Relaxed structures: Nb11Ru

In Nb11Ru, every Ru atom was replaced by Fe, Ni, Cu or Os. Each began in the structure of Nb11Ru, and the atoms and the lattice relaxed within its symmetry.

Nb11Ru (Immm), relaxed in vdW-DF3-opt1 (Quantum ESPRESSO):
{"group": "Immm", "cell": {"a": 4.62, "b": 6.512, "c": 13.714}, "sites": [["Nb", "2a", 0, 0, 0], ["Nb", "4h", 0, 0.2451, 0.5], ["Nb", "4i", 0, 0, 0.3339], ["Nb", "4j", 0, 0.5, 0.3343], ["Nb", "8l", 0, 0.2528, 0.164], ["Ru", "2d", 0, 0.5, 0]]}

Nb11Ru (Immm), relaxed in r2SCAN+rVV10 (our DFT code):
{"group": "Immm", "cell": {"a": 4.659, "b": 6.543, "c": 13.702}, "sites": [["Nb", "2a", 0, 0, 0], ["Nb", "4h", 0, 0.244, 0.5], ["Nb", "4i", 0, 0, 0.3331], ["Nb", "4j", 0, 0.5, 0.3348], ["Nb", "8l", 0, 0.2533, 0.1636], ["Ru", "2d", 0, 0.5, 0]]}

Nb11Ru (Immm), relaxed in HSE06 (our DFT code):
{"group": "Immm", "cell": {"a": 4.719, "b": 6.544, "c": 13.487}, "sites": [["Nb", "2a", 0, 0, 0], ["Nb", "4h", 0, 0.243, 0.5], ["Nb", "4i", 0, 0, 0.3325], ["Nb", "4j", 0, 0.5, 0.3357], ["Nb", "8l", 0, 0.2541, 0.1632], ["Ru", "2d", 0, 0.5, 0]]}

Nb11Fe (Immm), relaxed in PBEsol (our DFT code):
{"group": "Immm", "cell": {"a": 4.601, "b": 6.471, "c": 13.578}, "sites": [["Fe", "2d", 0, 0.5, 0], ["Nb", "2a", 0, 0, 0], ["Nb", "4h", 0, 0.2411, 0.5], ["Nb", "4i", 0, 0, 0.3344], ["Nb", "4j", 0, 0.5, 0.3347], ["Nb", "8l", 0, 0.2549, 0.1623]]}

Nb11Fe (Immm), relaxed in r2SCAN+rVV10 (our DFT code):
{"group": "Immm", "cell": {"a": 4.655, "b": 6.517, "c": 13.585}, "sites": [["Fe", "2d", 0, 0.5, 0], ["Nb", "2a", 0, 0, 0], ["Nb", "4h", 0, 0.24, 0.5], ["Nb", "4i", 0, 0, 0.3336], ["Nb", "4j", 0, 0.5, 0.3351], ["Nb", "8l", 0, 0.2556, 0.1617]]}

Nb11Fe (Immm), relaxed in HSE06 (our DFT code):
{"group": "Immm", "cell": {"a": 4.704, "b": 6.53, "c": 13.423}, "sites": [["Fe", "2d", 0, 0.5, 0], ["Nb", "2a", 0, 0, 0], ["Nb", "4h", 0, 0.2381, 0.5], ["Nb", "4i", 0, 0, 0.3323], ["Nb", "4j", 0, 0.5, 0.3361], ["Nb", "8l", 0, 0.257, 0.1611]]}

Nb11Ni (Immm), relaxed in PBEsol (our DFT code):
{"group": "Immm", "cell": {"a": 4.591, "b": 6.46, "c": 13.689}, "sites": [["Nb", "2a", 0, 0, 0], ["Nb", "4h", 0, 0.2469, 0.5], ["Nb", "4i", 0, 0, 0.3367], ["Nb", "4j", 0, 0.5, 0.3337], ["Nb", "8l", 0, 0.2506, 0.1648], ["Ni", "2d", 0, 0.5, 0]]}

Nb11Ni (Immm), relaxed in r2SCAN+rVV10 (our DFT code):
{"group": "Immm", "cell": {"a": 4.639, "b": 6.51, "c": 13.698}, "sites": [["Nb", "2a", 0, 0, 0], ["Nb", "4h", 0, 0.2463, 0.5], ["Nb", "4i", 0, 0, 0.336], ["Nb", "4j", 0, 0.5, 0.3339], ["Nb", "8l", 0, 0.2507, 0.1649], ["Ni", "2d", 0, 0.5, 0]]}

Nb11Ni (Immm), relaxed in HSE06 (our DFT code):
{"group": "Immm", "cell": {"a": 4.745, "b": 6.49, "c": 13.452}, "sites": [["Nb", "2a", 0, 0, 0], ["Nb", "4h", 0, 0.2467, 0.5], ["Nb", "4i", 0, 0, 0.3337], ["Nb", "4j", 0, 0.5, 0.3346], ["Nb", "8l", 0, 0.2496, 0.1655], ["Ni", "2d", 0, 0.5, 0]]}

Nb11Cu (Immm), relaxed in PBEsol (our DFT code):
{"group": "Immm", "cell": {"a": 4.598, "b": 6.485, "c": 13.729}, "sites": [["Cu", "2d", 0, 0.5, 0], ["Nb", "2a", 0, 0, 0], ["Nb", "4h", 0, 0.2514, 0.5], ["Nb", "4i", 0, 0, 0.3377], ["Nb", "4j", 0, 0.5, 0.3331], ["Nb", "8l", 0, 0.2486, 0.1661]]}

Nb11Cu (Immm), relaxed in r2SCAN+rVV10 (our DFT code):
{"group": "Immm", "cell": {"a": 4.641, "b": 6.537, "c": 13.753}, "sites": [["Cu", "2d", 0, 0.5, 0], ["Nb", "2a", 0, 0, 0], ["Nb", "4h", 0, 0.2505, 0.5], ["Nb", "4i", 0, 0, 0.3371], ["Nb", "4j", 0, 0.5, 0.3332], ["Nb", "8l", 0, 0.2486, 0.1662]]}

Nb11Cu (Immm), relaxed in HSE06 (our DFT code):
{"group": "Immm", "cell": {"a": 4.774, "b": 6.507, "c": 13.493}, "sites": [["Cu", "2d", 0, 0.5, 0], ["Nb", "2a", 0, 0, 0], ["Nb", "4h", 0, 0.2513, 0.5], ["Nb", "4i", 0, 0, 0.3338], ["Nb", "4j", 0, 0.5, 0.3333], ["Nb", "8l", 0, 0.2454, 0.1678]]}
